Computed properties of CuScSiTe4 (I-4)

This crystal was modelled from CuInSiTe4 (I-4; itself a constructed crystal) by replacing In by Sc.

How was it computed?
r2SCAN: meta-GGA DFT, gave the structure
HSE06: hybrid DFT, relaxed for itself
PBEsol: plane-wave DFT, relaxed for itself

Computing times, on virtual CPUs of a shared AMD EPYC server
Method | k-points | One run
r2SCAN | 6×6×6 | 91 s on 1 CPU
PBEsol | 6×6×6 | 61 s on 1 CPU
HSE06 | 3×3×3 | 87 s on 1 CPU
One run is the wall time to compute the 7-atom cell from scratch, at fixed geometry with those k-points, plus any analysis of its bands, orbitals and charges, which differs between methods. Semilocal runs correct the energies, forces and stresses of HSE06 for a coarse k-mesh, and a single run's time leaves them out.

Spin-orbit coupling is left out of the properties listed below, though the crystal holds Te. The HSE06 k-mesh is coarse, which can put its gap about 0.1 eV off.

Where are the atoms?
The crystal is tetragonal (I-4). Its primitive cell in extended XYZ format, in Å:
7
Lattice="-3.1997 3.1997 5.5487 3.1997 -3.1997 5.5487 3.1997 3.1997 -5.5487" pbc="T T T"
Si 3.2 0 2.774
Cu 0 0 0
Sc 0 0 5.549
Te -1.628 1.768 7.013
Te 1.768 1.628 4.084
Te 4.827 1.432 1.465
Te 1.432 1.572 -1.465

What is known of its stability?
At 0 K, r2SCAN finds no imaginary vibration at the zone centre, though PBEsol finds almost no stiffness against one strain.

What does the calculation predict?
Property | r2SCAN | HSE06 | PBEsol
Band gap (eV) | 0.94 | 1.51 | 0.68
Formation energy (eV/atom) | −0.463 | −0.505 | −0.309
Volume per atom (Å³) | 32.46 | 32.79 | 31.08
Harmonic-mean electron mass (m_e) | 1.014 | 0.801 | 1.043
Harmonic-mean hole mass (m_e) | 1.43 | 1.15 | 1.27
Highest TO phonon at Γ (cm⁻¹) | 345 | n/a | 344

In r2SCAN the gap is indirect; the valence edge is mainly Te p and Cu d; the conduction edge is mainly Sc d and Te p. The machine-learned potential SevenNet-0 has no result, as it relaxes the crystal to another structure.